Relaxed structures: Pm-3m CoAl(100) on P4/mmm MnAl(001)

1 cell of CoAl(100) on 1 of MnAl(001), with [001] along [100]; the film is strained by −0.9% and −0.9% in the plane and +0.8% along its normal. The learned potential PET-MAD placed the film on the substrate, for up to three pairs of terminations. DFT then relaxed up to 6 Å on each side of the interface, with the rest of the substrate held and the rest of the film rigid, and the same atoms of each slab alone.

The interface (9 Al, 5 Co and 4 Mn atoms), relaxed in r2SCAN+rVV10:
18
Lattice="2.7903 0 0 0 2.7903 0 0 0 40.32" pbc="T T F"
Al 1.395 1.395 6.931
Mn 0 0 8.692
Al 1.395 1.395 10.452
Mn 0 0 12.212
Al 1.395 1.395 13.972
Mn 0 0.001 15.733
Al 1.395 1.396 17.468
Mn 2.79 0.001 19.226
Co 1.395 1.397 20.652
Al 2.79 0.002 22.108
Co 1.395 1.397 23.562
Al 2.79 0.002 24.972
Co 1.395 1.397 26.399
Al 2.79 0.002 27.819
Co 1.395 1.397 29.227
Al 2.789 0.002 30.63
Co 1.394 1.397 32.09
Al 2.788 0.004 33.432

The strained slab of Pm-3m CoAl(100) alone (5 Al and 5 Co atoms), relaxed in r2SCAN+rVV10:
10
Lattice="2.7903 0 0 0 2.7903 0 0 0 25.6" pbc="T T F"
Co 1.394 1.398 6.46
Al 2.79 0.003 7.773
Co 1.395 1.398 9.232
Al 2.79 0.003 10.626
Co 1.395 1.398 12.049
Al 2.79 0.003 13.468
Co 1.396 1.398 14.876
Al 2.789 0.002 16.279
Co 1.394 1.397 17.739
Al 2.789 0.004 19.081

The interface (9 Al, 5 Co and 4 Mn atoms), relaxed in r2SCAN+rVV10:
18
Lattice="2.7903 0 0 0 2.7903 0 0 0 40.32" pbc="T T F"
Mn 0 0 6.96
Al 1.395 1.395 8.72
Mn 0 0 10.48
Al 1.395 1.395 12.24
Mn 0 0 14
Al 1.395 1.395 15.782
Mn 0 0 17.533
Al 1.395 1.395 19.247
Co 0 0 20.676
Al 1.395 1.395 22.092
Co 0 0 23.52
Al 1.395 1.395 24.933
Co 0 0 26.353
Al 1.395 1.395 27.772
Co 0.001 0 29.18
Al 1.395 1.395 30.584
Co 2.79 2.79 32.044
Al 1.394 1.397 33.386

The slab of P4/mmm MnAl(001) alone (4 Al and 4 Mn atoms), relaxed in r2SCAN+rVV10:
8
Lattice="2.7903 0 0 0 2.7903 0 0 0 25.6" pbc="T T F"
Mn 0 0 6.639
Al 1.395 1.395 8.4
Mn 0 0 10.16
Al 1.395 1.395 11.92
Mn 0 0 13.68
Al 1.395 1.395 15.443
Mn 0 0 17.209
Al 1.395 1.395 18.912
